Relaxed structures from a DFT study of SiH2(NHtBu)2 adsorbed on Ru(0001), with a full layer of H in fcc hollows

They can include metastable forms and reference structures, such as a clean host or a free molecule. Learned potentials proposed many of the starting structures, and made any amorphous part.

A slab (C8H47N2Ru100Si), relaxed in vdW-DF2 with the first 50 atoms held:
158
Lattice="13.9732 0 0 -6.9866 12.1011 0 0 0 32.1222" pbc="T T F"
Ru 0 1.613 5.181
Ru 2.795 1.613 5.181
Ru 5.589 1.613 5.181
Ru 8.384 1.613 5.181
Ru 11.178 1.613 5.181
Ru -1.398 4.034 5.181
Ru 1.398 4.034 5.181
Ru 4.191 4.034 5.181
Ru 6.986 4.034 5.181
Ru 9.782 4.034 5.181
Ru -2.795 6.455 5.181
Ru 0 6.455 5.181
Ru 2.795 6.455 5.181
Ru 5.589 6.455 5.181
Ru 8.384 6.455 5.181
Ru -4.191 8.874 5.181
Ru -1.398 8.874 5.181
Ru 1.398 8.874 5.181
Ru 4.191 8.874 5.181
Ru 6.986 8.874 5.181
Ru -5.589 11.295 5.181
Ru -2.795 11.295 5.181
Ru 0 11.295 5.181
Ru 2.795 11.295 5.181
Ru 5.589 11.295 5.181
Ru 1.398 0.807 7.384
Ru 4.191 0.807 7.384
Ru 6.986 0.807 7.384
Ru 9.782 0.807 7.384
Ru 12.575 0.807 7.384
Ru 0 3.227 7.384
Ru 2.795 3.227 7.384
Ru 5.589 3.227 7.384
Ru 8.384 3.227 7.384
Ru 11.178 3.227 7.384
Ru -1.398 5.647 7.384
Ru 1.398 5.647 7.384
Ru 4.191 5.647 7.384
Ru 6.986 5.647 7.384
Ru 9.782 5.647 7.384
Ru -2.795 8.068 7.384
Ru 0 8.068 7.384
Ru 2.795 8.068 7.384
Ru 5.589 8.068 7.384
Ru 8.384 8.068 7.384
Ru -4.191 10.487 7.384
Ru -1.398 10.487 7.384
Ru 1.398 10.487 7.384
Ru 4.191 10.487 7.384
Ru 6.986 10.487 7.384
Ru 0.015 1.615 9.569
Ru 2.79 1.616 9.572
Ru 5.595 1.61 9.56
Ru 8.386 1.613 9.563
Ru 11.186 1.61 9.582
Ru -1.394 4.036 9.565
Ru 1.4 4.024 9.568
Ru 4.189 4.031 9.566
Ru 6.991 4.031 9.561
Ru 9.779 4.033 9.563
Ru -2.792 6.451 9.563
Ru 0 6.454 9.567
Ru 2.795 6.453 9.563
Ru 5.59 6.457 9.562
Ru 8.388 6.451 9.558
Ru -4.195 8.879 9.572
Ru -1.394 8.871 9.564
Ru 1.397 8.873 9.566
Ru 4.198 8.873 9.566
Ru 6.982 8.878 9.586
Ru -5.575 11.29 9.569
Ru -2.806 11.296 9.573
Ru 0.002 11.293 9.563
Ru 2.795 11.29 9.567
Ru 5.587 11.283 9.567
H -6.797 12.026 10.981
Ru 4.232 0.814 11.742
Ru 9.777 0.811 11.748
Ru 5.593 3.227 11.747
Ru -0.019 3.262 11.749
Ru 2.813 3.259 11.744
Ru 4.192 5.645 11.748
Ru 6.987 5.644 11.746
Ru 5.572 8.034 11.747
Ru 8.396 8.028 11.746
Ru 0 8.067 11.749
Ru -4.132 10.453 11.745
Ru 4.149 10.482 11.747
Ru 6.977 0.811 11.753
Ru 12.538 0.826 11.759
Ru 8.383 3.226 11.751
Ru 11.165 3.235 11.751
Ru -1.395 5.646 11.752
Ru 1.392 5.655 11.751
Ru 9.773 5.651 11.751
Ru -2.8 8.07 11.755
Ru 2.785 8.068 11.751
Ru -1.399 10.489 11.751
Ru 1.395 10.486 11.752
Ru 6.943 10.484 12.036
Ru 1.392 0.844 12.172
H 8.427 9.596 12.721
H -4.075 12.078 12.745
H 8.375 0.008 12.769
H 4.198 2.427 12.776
H 6.984 2.424 12.777
H 9.778 2.424 12.778
H -1.414 2.47 12.77
H 1.393 2.585 12.776
H 5.595 4.836 12.771
H 8.377 4.839 12.774
H 11.165 4.842 12.773
H -0.003 4.862 12.787
H 2.798 4.864 12.779
H 4.175 7.247 12.779
H -4.183 7.253 12.791
H -1.408 7.26 12.771
H 1.395 7.26 12.779
H 6.983 7.26 12.779
H 5.469 9.586 12.757
H -2.758 9.655 12.795
H -0.006 9.691 12.774
H 2.773 9.677 12.789
H -1.381 12.096 12.787
H 4.161 12.076 12.768
H 1.539 1.082 13.825
H 6.731 10.505 13.757
Si -6.453 11.855 14.262
H -0.747 1.651 14.748
H 10.588 0.609 14.927
H -5.293 9.968 14.992
H -2.673 11.149 14.99
N 13.348 0.712 15.114
N -5.41 10.932 15.288
H 4.796 10.55 15.456
H 3.101 1.17 15.558
H 11.122 2.142 15.631
C 11.002 1.071 15.823
H -3.099 9.614 15.761
C -3.025 10.696 15.917
C 12.355 0.422 16.209
C -4.394 11.287 16.339
C 5.177 11 16.377
C 2.726 0.719 16.481
H 10.282 0.953 16.637
H 6.11 10.503 16.648
H 1.775 1.189 16.735
H -2.277 10.873 16.694
H 4.448 10.809 17.169
H 3.439 0.949 17.276
H -0.964 2.129 17.409
C 12.855 1.054 17.534
H -4.931 9.573 17.584
C -4.827 10.656 17.687
H -0.175 0.609 17.851
H -5.786 11.058 18.018
H 12.12 0.905 18.331
H -4.083 10.855 18.464

A slab (C8H47N2Ru100Si), relaxed in rev-vdW-DF2 with the first 50 atoms held:
158
Lattice="13.5565 0 0 -6.7782 11.7403 0 0 0 31.1643" pbc="T T F"
Ru 0 1.565 5.027
Ru 2.711 1.565 5.027
Ru 5.423 1.565 5.027
Ru 8.134 1.565 5.027
Ru 10.845 1.565 5.027
Ru -1.356 3.914 5.027
Ru 1.356 3.914 5.027
Ru 4.066 3.914 5.027
Ru 6.778 3.914 5.027
Ru 9.49 3.914 5.027
Ru -2.711 6.262 5.027
Ru 0 6.262 5.027
Ru 2.711 6.262 5.027
Ru 5.423 6.262 5.027
Ru 8.134 6.262 5.027
Ru -4.066 8.609 5.027
Ru -1.356 8.609 5.027
Ru 1.356 8.609 5.027
Ru 4.066 8.609 5.027
Ru 6.778 8.609 5.027
Ru -5.423 10.958 5.027
Ru -2.711 10.958 5.027
Ru 0 10.958 5.027
Ru 2.711 10.958 5.027
Ru 5.423 10.958 5.027
Ru 1.356 0.783 7.164
Ru 4.066 0.783 7.164
Ru 6.778 0.783 7.164
Ru 9.49 0.783 7.164
Ru 12.2 0.783 7.164
Ru 0 3.131 7.164
Ru 2.711 3.131 7.164
Ru 5.423 3.131 7.164
Ru 8.134 3.131 7.164
Ru 10.845 3.131 7.164
Ru -1.356 5.479 7.164
Ru 1.356 5.479 7.164
Ru 4.066 5.479 7.164
Ru 6.778 5.479 7.164
Ru 9.49 5.479 7.164
Ru -2.711 7.827 7.164
Ru 0 7.827 7.164
Ru 2.711 7.827 7.164
Ru 5.423 7.827 7.164
Ru 8.134 7.827 7.164
Ru -4.066 10.175 7.164
Ru -1.356 10.175 7.164
Ru 1.356 10.175 7.164
Ru 4.066 10.175 7.164
Ru 6.778 10.175 7.164
Ru 0 1.566 9.291
Ru 2.716 1.565 9.272
Ru 5.425 1.566 9.279
Ru 8.148 1.56 9.288
Ru 10.847 1.557 9.283
Ru -1.35 3.906 9.28
Ru 1.356 3.91 9.283
Ru 4.067 3.909 9.282
Ru 6.783 3.909 9.284
Ru 9.49 3.915 9.278
Ru -2.711 6.26 9.283
Ru 0.003 6.258 9.279
Ru 2.715 6.263 9.275
Ru 5.427 6.258 9.277
Ru 8.136 6.261 9.277
Ru -4.064 8.608 9.278
Ru -1.355 8.61 9.284
Ru 1.364 8.611 9.279
Ru 4.07 8.619 9.293
Ru 6.77 8.614 9.281
Ru -5.427 10.953 9.284
Ru -2.709 10.956 9.279
Ru 0 10.955 9.273
Ru 2.732 10.95 9.295
Ru 5.415 10.955 9.302
Ru 1.386 0.79 11.388
Ru 4.07 0.787 11.4
Ru 6.768 0.787 11.393
Ru 9.49 0.784 11.377
Ru -0.011 3.131 11.422
Ru 2.711 3.127 11.402
Ru 5.423 3.13 11.402
Ru 8.126 3.135 11.399
Ru 10.863 3.136 11.41
Ru -1.359 5.497 11.392
Ru 1.365 5.487 11.397
Ru 4.066 5.475 11.397
Ru 6.776 5.478 11.401
Ru 9.484 5.492 11.4
Ru -2.709 7.826 11.404
Ru -0.006 7.826 11.402
Ru 2.692 7.796 11.391
Ru 5.438 7.797 11.398
Ru 8.137 7.824 11.401
Ru 6.811 10.146 11.401
Ru -4.067 10.174 11.397
Ru -1.356 10.176 11.402
Ru 1.334 10.173 11.385
Ru 12.181 0.821 11.505
Ru 4.037 10.182 11.714
H 2.734 0 12.434
H 5.424 0.009 12.45
H 8.14 -0.001 12.416
H 4.066 2.349 12.449
H 6.781 2.346 12.447
H 9.508 2.365 12.426
H 0.048 4.708 12.429
H 2.71 4.693 12.444
H 5.418 4.696 12.445
H 8.132 4.692 12.446
H 10.8 4.706 12.43
H 4.069 7.05 12.447
H 2.56 9.3 12.43
H 5.503 9.296 12.432
H -2.712 9.398 12.445
H -0.016 9.391 12.447
H -6.67 11.708 12.37
H 1.331 2.338 12.462
H -1.355 7.049 12.454
H 1.345 7.028 12.455
H 6.787 7.031 12.454
H 9.483 7.045 12.453
H -5.402 9.384 12.454
H -1.361 2.957 12.59
H 12.19 1.154 13.223
H 3.832 9.934 13.355
Si 4.658 11.465 13.592
H 9.467 1.044 13.791
H 1.363 0.139 14.257
H 1.521 10.276 14.325
N 10.043 0.676 14.58
H 7.313 0.882 14.56
H 5.857 9.833 14.688
H -5.288 10.232 14.909
N 5.623 10.812 14.874
H 10.482 1.521 14.978
H -0.406 1.725 15.074
C -5.509 11.278 15.172
C 1.958 10.399 15.327
H 2.85 9.761 15.412
C 7.801 0.984 15.542
C 9.062 0.118 15.63
H 8.032 2.049 15.705
C 6.644 11.41 15.778
H -4.745 11.623 15.887
C -0.426 1.155 16.017
H 1.217 10.046 16.059
H 7.083 0.668 16.312
H 12.166 1.31 16.52
H 0.352 1.582 16.664
H 6.827 9.572 16.931
C 9.701 0.246 17.007
C 6.614 10.638 17.106
H 3.839 11.388 17.069
H 9.935 1.295 17.25
H 5.636 10.711 17.601
H -6.177 11.026 17.795
H 2.218 11.618 17.765

A slab (C8H47N2Ru100Si), relaxed in vdW-DF2 with the first 50 atoms held:
158
Lattice="13.9732 0 0 -6.9866 12.1011 0 0 0 32.1222" pbc="T T F"
Ru 0 1.613 5.181
Ru 2.795 1.613 5.181
Ru 5.589 1.613 5.181
Ru 8.384 1.613 5.181
Ru 11.178 1.613 5.181
Ru -1.398 4.034 5.181
Ru 1.398 4.034 5.181
Ru 4.191 4.034 5.181
Ru 6.986 4.034 5.181
Ru 9.782 4.034 5.181
Ru -2.795 6.455 5.181
Ru 0 6.455 5.181
Ru 2.795 6.455 5.181
Ru 5.589 6.455 5.181
Ru 8.384 6.455 5.181
Ru -4.191 8.874 5.181
Ru -1.398 8.874 5.181
Ru 1.398 8.874 5.181
Ru 4.191 8.874 5.181
Ru 6.986 8.874 5.181
Ru -5.589 11.295 5.181
Ru -2.795 11.295 5.181
Ru 0 11.295 5.181
Ru 2.795 11.295 5.181
Ru 5.589 11.295 5.181
Ru 1.398 0.807 7.384
Ru 4.191 0.807 7.384
Ru 6.986 0.807 7.384
Ru 9.782 0.807 7.384
Ru 12.575 0.807 7.384
Ru 0 3.227 7.384
Ru 2.795 3.227 7.384
Ru 5.589 3.227 7.384
Ru 8.384 3.227 7.384
Ru 11.178 3.227 7.384
Ru -1.398 5.647 7.384
Ru 1.398 5.647 7.384
Ru 4.191 5.647 7.384
Ru 6.986 5.647 7.384
Ru 9.782 5.647 7.384
Ru -2.795 8.068 7.384
Ru 0 8.068 7.384
Ru 2.795 8.068 7.384
Ru 5.589 8.068 7.384
Ru 8.384 8.068 7.384
Ru -4.191 10.487 7.384
Ru -1.398 10.487 7.384
Ru 1.398 10.487 7.384
Ru 4.191 10.487 7.384
Ru 6.986 10.487 7.384
Ru -0.005 1.611 9.58
Ru 2.801 1.617 9.562
Ru 5.588 1.618 9.563
Ru 8.393 1.612 9.581
Ru 11.182 1.603 9.565
Ru -1.391 4.038 9.565
Ru 1.398 4.03 9.569
Ru 4.195 4.03 9.566
Ru 6.99 4.03 9.567
Ru 9.78 4.036 9.568
Ru -2.791 6.452 9.569
Ru 0 6.452 9.567
Ru 2.797 6.452 9.568
Ru 5.595 6.453 9.569
Ru 8.389 6.452 9.568
Ru -4.188 8.873 9.569
Ru -1.396 8.874 9.569
Ru 1.408 8.88 9.568
Ru 4.194 8.894 9.568
Ru 6.979 8.879 9.57
Ru -5.579 11.293 9.563
Ru -2.792 11.291 9.568
Ru -0.004 11.292 9.561
Ru 2.827 11.286 9.577
Ru 5.565 11.284 9.577
Ru 1.42 0.815 11.744
Ru 6.963 0.819 11.747
Ru 9.809 0.814 11.727
Ru 12.548 0.81 11.737
Ru 11.181 3.221 11.749
Ru 2.78 8.036 11.732
Ru 5.606 8.041 11.739
Ru 1.375 10.495 11.732
Ru 7.012 10.495 11.737
Ru 4.191 0.811 11.754
Ru -0.002 3.219 11.755
Ru 2.791 3.227 11.757
Ru 5.592 3.225 11.754
Ru 8.387 3.219 11.758
Ru -1.4 5.649 11.756
Ru 4.193 5.65 11.751
Ru 9.786 5.649 11.755
Ru 1.404 5.654 11.754
Ru 6.98 5.658 11.755
Ru -2.795 8.065 11.756
Ru -0.003 8.066 11.757
Ru 8.387 8.067 11.758
Ru -4.206 10.489 11.757
Ru -1.387 10.49 11.756
Ru 4.196 10.58 12.305
H 0.016 0.02 12.728
H 8.355 0.015 12.735
H 2.676 9.647 12.738
H 2.796 0 12.784
H 5.583 0.003 12.786
H 1.393 2.42 12.78
H 4.188 2.426 12.777
H 6.989 2.414 12.787
H 12.564 2.43 12.782
H 9.784 2.463 12.771
H 0.001 4.84 12.77
H 2.797 4.84 12.779
H 5.585 4.841 12.775
H 8.379 4.841 12.767
H 11.179 4.833 12.775
H -4.196 7.266 12.783
H -1.394 7.266 12.783
H 1.377 7.253 12.788
H 4.191 7.261 12.773
H 7.002 7.254 12.791
H -5.579 9.678 12.789
H -2.795 9.688 12.767
H 0 9.68 12.787
H 5.723 9.65 12.755
H 4.243 9.96 13.809
Si 4.139 11.745 14.415
H 1.81 10.808 14.489
H 10.675 1.027 14.696
H 0.008 1.625 15.022
H 2.6 8.305 14.973
H 6.07 10.695 15.182
H 1.057 0.234 15.313
N 2.374 11.056 15.312
H 0.277 9.295 15.456
N 5.462 11.448 15.493
H 1.933 11.905 15.677
C 0.379 0.946 15.792
C 2.936 8.677 15.942
H 4.01 8.861 15.895
H 11.876 1.973 16.38
C 0.646 9.653 16.421
C 2.164 9.942 16.364
C 13.179 0.211 16.488
H 0.953 1.53 16.518
H 2.757 7.892 16.68
H 0.083 10.55 16.694
C 12.231 1.254 17.12
H 7.409 10.618 17.147
H 0.443 8.883 17.168
H 11.364 0.781 17.588
C 6.754 11.375 17.588
C 2.671 10.469 17.719
H 3.742 10.66 17.686
H 12.769 1.808 17.892
H 2.156 11.392 18.004
H 5.948 10.862 18.117
H -6.635 11.944 18.316
H 2.477 9.726 18.494
